Relaxed structures: R-3 Ba2BiSbO6(10-14) on Pm-3m BaSnO3(110)

1 cell of Ba2BiSbO6(10-14) on 2 of BaSnO3(110), with [1-210] along [1-10]; the film is strained by −3.5% and −3.9% in the plane and +3.4% along its normal. The learned potential PET-MAD placed the film on the substrate, for up to three pairs of terminations. DFT then relaxed up to 6 Å on each side of the interface, with the rest of the substrate held and the rest of the film rigid, and the same atoms of each slab alone.

The interface (26 Ba, 6 Bi, 78 O, 6 Sb and 14 Sn atoms), relaxed in r2SCAN+rVV10:
130
Lattice="0 5.8312 0 -8.2465 0 0 0 0 51.84" pbc="T T F"
O -6.184 4.471 6.744
O -2.061 4.471 6.744
Ba -8.245 5.684 7.753
Ba -4.122 5.684 7.753
O -8.245 2.621 7.896
O -4.122 2.621 7.896
Sn -6.183 2.974 7.993
Sn -2.06 2.974 7.993
O -6.185 1.304 9.192
O -2.061 1.304 9.192
O -6.188 4.23 9.565
O -2.065 4.23 9.565
O -4.124 0.017 10.823
O -0.001 0.017 10.823
Sn -6.185 5.826 10.827
Sn -2.062 5.826 10.827
Ba -4.126 2.889 10.874
Ba -0.003 2.889 10.874
O -6.185 1.458 12.296
O -2.062 1.458 12.296
O -6.185 4.373 12.296
O -2.062 4.373 12.296
Ba -4.123 0 13.754
Ba 0 0 13.754
Sn -6.185 2.916 13.754
O -4.123 2.916 13.754
Sn -2.062 2.916 13.754
O 0 2.916 13.754
O -6.185 1.458 15.212
O -2.062 1.458 15.212
O -6.185 4.373 15.212
O -2.062 4.373 15.212
Sn -6.185 0 16.67
O -4.123 0 16.67
Sn -2.062 0 16.67
O 0 0 16.67
Ba -4.123 2.916 16.67
Ba 0 2.916 16.67
O -6.185 1.458 18.128
O -2.062 1.458 18.128
O -6.185 4.373 18.128
O -2.062 4.373 18.128
Ba -4.123 0 19.585
Ba 0 0 19.585
Sn -6.185 2.916 19.585
O -4.123 2.916 19.585
Sn -2.062 2.916 19.585
O 0 2.916 19.585
O -6.185 1.458 21.043
O -2.062 1.458 21.043
O -6.185 4.373 21.043
O -2.062 4.373 21.043
O -4.122 0.013 22.468
Sn -2.066 0.001 22.505
Ba -4.118 2.915 22.497
Ba -0.006 2.916 22.499
Sn -6.181 5.83 22.49
O -0.002 5.82 22.524
O -6.132 4.367 23.934
O -6.169 1.446 23.954
O -2.078 1.453 23.969
O -2.117 4.39 23.98
O -0.029 2.971 25.334
Ba -8.235 0 25.417
Sn -6.197 2.919 25.394
Sn -2.053 2.915 25.429
Ba -4.138 5.83 25.386
O -4.093 2.876 25.5
O -6.216 4.346 26.821
O -1.895 1.439 26.927
O -6.314 1.542 26.861
O -2.025 4.367 26.962
O -3.997 0.136 28.105
Sb -2.097 0.014 28.389
Ba -4.118 2.923 28.357
Ba -0.014 2.918 28.42
Bi -6.175 5.826 28.451
O -0.178 5.734 28.552
O -2.143 1.444 29.767
O -2.343 4.499 29.815
O -5.815 4.193 30.065
O -6.176 1.442 30.293
O -8.118 3.187 31.232
Ba -8.242 0.059 31.501
Bi -2.101 2.94 31.535
Ba -4.148 0.01 31.584
Sb -6.196 2.954 31.556
O -4.279 2.712 31.889
O -6.186 4.468 32.846
O -1.843 1.301 33.123
O -6.557 1.722 33.073
O -2.205 4.385 33.35
O -4.076 0.295 34.426
Ba -4.199 2.985 34.62
Bi -6.278 0.053 34.653
Sb -2.154 0.053 34.654
Ba -0.112 2.954 34.682
O -0.234 5.639 34.88
O -2.098 1.552 35.956
O -6.001 4.217 36.234
O -2.469 4.638 36.183
O -6.364 1.469 36.461
O -8.234 3.211 37.536
Ba -0.111 0.069 37.73
Ba -4.27 0.038 37.793
Sb -6.313 2.969 37.764
Bi -2.19 2.969 37.763
O -4.392 2.724 37.99
O -6.256 4.468 39.066
O -1.913 1.301 39.344
O -6.627 1.722 39.294
O -2.276 4.385 39.571
O -4.165 0.28 40.536
Ba -4.197 2.975 40.798
Bi -6.344 0.045 40.861
Sb -2.26 0.057 40.907
Ba -0.281 2.947 40.856
O -0.323 5.72 41.127
O -6.238 3.879 42.138
O -2.313 1.643 42.181
O -2.549 4.623 42.367
O -6.278 1.028 43.059
O -0.057 2.629 43.607
Sb -6.364 2.846 43.779
Ba -0.239 5.573 43.901
O -4.458 2.629 44.114
Bi -2.241 2.598 44.185
Ba -4.308 5.561 44.198
O -6.51 4.252 45.043
O -2.184 0.787 45.102

The strained slab of R-3 Ba2BiSbO6(10-14) alone (12 Ba, 6 Bi, 36 O and 6 Sb atoms), relaxed in r2SCAN+rVV10:
60
Lattice="0 5.8312 0 -8.2465 0 0 0 0 32" pbc="T T F"
O -6.284 2.242 7.128
O -1.98 4.623 7.173
Bi -6.235 0.427 8.026
Ba -4.163 3.294 8.042
O -4.027 0.373 8.169
Ba -8.24 3.289 8.315
Sb -2.11 0.177 8.452
O -0.168 0.362 8.614
O -2.173 2.001 9.136
O -5.957 4.252 9.853
O -6.176 1.397 10.022
O -2.232 4.963 10.086
O -8.161 3.134 11.1
Ba -8.188 0.081 11.349
Sb -6.221 2.973 11.306
Ba -4.288 0.058 11.406
Bi -2.129 2.988 11.363
O -4.312 2.752 11.648
O -6.194 4.469 12.638
O -1.85 1.303 12.915
O -6.565 1.724 12.865
O -2.213 4.386 13.142
O -4.083 0.297 14.218
Bi -6.286 0.055 14.445
Sb -2.162 0.055 14.446
Ba -4.207 2.986 14.412
Ba -0.119 2.956 14.474
O -0.241 5.641 14.672
O -2.106 1.554 15.748
O -6.009 4.218 16.026
O -2.477 4.639 15.975
O -6.372 1.471 16.253
O -8.242 3.212 17.328
Ba -0.119 0.07 17.523
Ba -4.278 0.04 17.585
Sb -6.321 2.97 17.556
Bi -2.197 2.971 17.555
O -4.4 2.725 17.782
O -6.264 4.469 18.858
O -1.921 1.303 19.136
O -6.635 1.724 19.085
O -2.284 4.386 19.363
O -4.173 0.281 20.328
Ba -0.289 2.949 20.648
Ba -4.205 2.977 20.59
Bi -6.351 0.047 20.653
Sb -2.268 0.058 20.699
O -0.331 5.721 20.919
O -6.245 3.881 21.93
O -2.321 1.644 21.973
O -2.556 4.624 22.159
O -6.286 1.029 22.851
O -0.064 2.63 23.399
Sb -6.371 2.848 23.571
Ba -0.246 5.574 23.693
O -4.466 2.631 23.906
Bi -2.249 2.6 23.977
Ba -4.315 5.562 23.99
O -6.517 4.253 24.835
O -2.192 0.788 24.894

The interface (26 Ba, 6 Bi, 78 O, 6 Sb and 14 Sn atoms), relaxed in r2SCAN+rVV10:
130
Lattice="0 5.8312 0 -8.2465 0 0 0 0 51.84" pbc="T T F"
O -6.184 4.471 6.713
O -2.061 4.471 6.713
Ba -8.245 5.684 7.722
Ba -4.122 5.684 7.722
O -8.245 2.621 7.865
O -4.122 2.621 7.865
Sn -6.183 2.974 7.963
Sn -2.06 2.974 7.963
O -6.185 1.304 9.161
O -2.061 1.304 9.161
O -6.188 4.23 9.534
O -2.065 4.23 9.534
O -4.124 0.017 10.793
O -0.001 0.017 10.793
Ba -4.126 2.889 10.843
Ba -0.003 2.889 10.843
Sn -6.185 5.826 10.797
Sn -2.062 5.826 10.797
O -6.185 1.458 12.266
O -2.062 1.458 12.266
O -6.185 4.373 12.266
O -2.062 4.373 12.266
Ba -4.123 0 13.723
Ba 0 0 13.723
Sn -6.185 2.916 13.723
O -4.123 2.916 13.723
Sn -2.062 2.916 13.723
O 0 2.916 13.723
O -6.185 1.458 15.181
O -2.062 1.458 15.181
O -6.185 4.373 15.181
O -2.062 4.373 15.181
Sn -6.185 0 16.639
O -4.123 0 16.639
Sn -2.062 0 16.639
O 0 0 16.639
Ba -4.123 2.916 16.639
Ba 0 2.916 16.639
O -6.185 1.458 18.097
O -2.062 1.458 18.097
O -6.185 4.373 18.097
O -2.062 4.373 18.097
Ba -4.123 0 19.555
Ba 0 0 19.555
Sn -6.185 2.916 19.555
O -4.123 2.916 19.555
Sn -2.062 2.916 19.555
O 0 2.916 19.555
O -6.185 1.458 21.012
O -2.062 1.458 21.012
O -6.185 4.373 21.012
O -2.062 4.373 21.012
O -4.122 0.013 22.439
Sn -2.066 0.001 22.474
Ba -4.117 2.915 22.465
Ba -0.006 2.916 22.468
Sn -6.181 5.83 22.459
O -0.002 5.82 22.492
O -6.171 1.448 23.922
O -2.076 1.452 23.938
O -6.134 4.369 23.905
O -2.115 4.389 23.948
O -0.029 2.97 25.309
Ba -8.234 0 25.388
Ba -4.138 0 25.356
Sn -6.196 2.918 25.364
Sn -2.053 2.915 25.398
O -4.093 2.876 25.466
O -6.309 1.538 26.828
O -6.212 4.342 26.794
O -1.9 1.439 26.896
O -2.029 4.368 26.931
O -3.997 0.134 28.08
Ba -4.117 2.924 28.323
Sb -2.097 0.014 28.359
Ba -0.015 2.916 28.387
Bi -6.174 5.825 28.421
O -0.177 5.735 28.511
O -2.138 1.443 29.738
O -2.337 4.497 29.784
O -5.813 4.191 30.035
O -6.176 1.44 30.264
O -8.116 3.187 31.202
Ba -8.241 0.059 31.469
Bi -2.1 2.939 31.505
Sb -6.195 2.953 31.525
Ba -4.147 0.008 31.554
O -4.278 2.711 31.859
O -6.185 4.467 32.816
O -6.556 1.721 33.043
O -1.841 1.3 33.093
O -2.204 4.384 33.32
O -4.074 0.294 34.396
Bi -6.276 0.052 34.623
Sb -2.153 0.052 34.623
Ba -4.198 2.983 34.59
Ba -0.11 2.953 34.652
O -0.232 5.638 34.849
O -2.096 1.551 35.926
O -6 4.216 36.203
O -2.467 4.637 36.153
O -6.363 1.468 36.43
O -8.233 3.21 37.506
Ba -0.11 0.068 37.7
Sb -6.311 2.968 37.733
Bi -2.188 2.968 37.733
Ba -4.269 0.037 37.762
O -4.391 2.723 37.959
O -6.255 4.467 39.036
O -1.912 1.3 39.313
O -6.626 1.721 39.263
O -2.274 4.384 39.54
O -4.162 0.238 40.544
Bi -6.351 0.119 40.83
Ba -4.217 3.005 40.79
Sb -2.244 0.057 40.871
Ba -0.307 2.982 40.867
O -0.311 5.717 41.089
O -2.304 1.495 42.194
O -6.28 2.06 42.152
O -2.526 4.469 42.306
O -6.239 4.896 43.024
O -0.069 3.365 43.626
Sb -6.377 3.102 43.793
Ba -0.232 0.37 43.871
Ba -4.272 0.406 44.076
O -4.469 3.26 44.146
Bi -2.257 3.402 44.227
O -6.531 1.657 45.014
O -2.197 5.215 45.133

The strained slab of R-3 Ba2BiSbO6(10-14) alone (12 Ba, 6 Bi, 36 O and 6 Sb atoms), relaxed in r2SCAN+rVV10:
60
Lattice="0 5.8312 0 -8.2465 0 0 0 0 32" pbc="T T F"
O -6.262 3.641 7.068
O -1.96 1.318 7.159
Bi -6.227 5.456 7.962
Ba -4.205 2.604 8.132
O -4.029 5.649 8.199
Ba -0.003 2.642 8.308
Sb -2.094 5.746 8.415
O -0.152 5.5 8.566
O -2.213 3.932 9.102
O -6 4.382 9.878
O -6.196 1.52 9.992
O -2.153 0.97 10.052
O -8.177 3.12 11.113
Ba -8.162 0.03 11.316
Sb -6.242 2.961 11.313
Ba -4.271 0.008 11.36
Bi -2.123 2.888 11.368
O -4.319 2.774 11.601
O -6.194 4.467 12.638
O -1.851 1.301 12.916
O -6.565 1.722 12.865
O -2.214 4.384 13.143
O -4.084 0.295 14.218
Bi -6.286 0.053 14.445
Sb -2.163 0.053 14.446
Ba -4.208 2.984 14.412
Ba -0.12 2.954 14.475
O -0.242 5.639 14.672
O -2.106 1.552 15.748
O -6.01 4.216 16.026
O -2.477 4.637 15.975
O -6.373 1.469 16.253
O -8.242 3.21 17.328
Ba -0.12 0.069 17.523
Ba -4.279 0.038 17.585
Sb -6.321 2.968 17.556
Bi -2.198 2.969 17.556
O -4.4 2.723 17.782
O -6.265 4.467 18.858
O -1.921 1.301 19.136
O -6.636 1.722 19.086
O -2.284 4.384 19.363
O -4.172 0.239 20.367
Ba -4.227 3.005 20.613
Bi -6.361 0.12 20.653
Sb -2.254 0.057 20.694
Ba -0.317 2.983 20.69
O -0.321 5.718 20.911
O -2.314 1.496 22.016
O -6.29 2.06 21.975
O -2.536 4.469 22.128
O -6.249 4.897 22.847
O -0.079 3.366 23.448
Sb -6.387 3.103 23.616
Ba -0.242 0.371 23.694
Ba -4.282 0.407 23.898
O -4.479 3.26 23.969
Bi -2.267 3.402 24.05
O -6.541 1.658 24.837
O -2.207 5.215 24.956
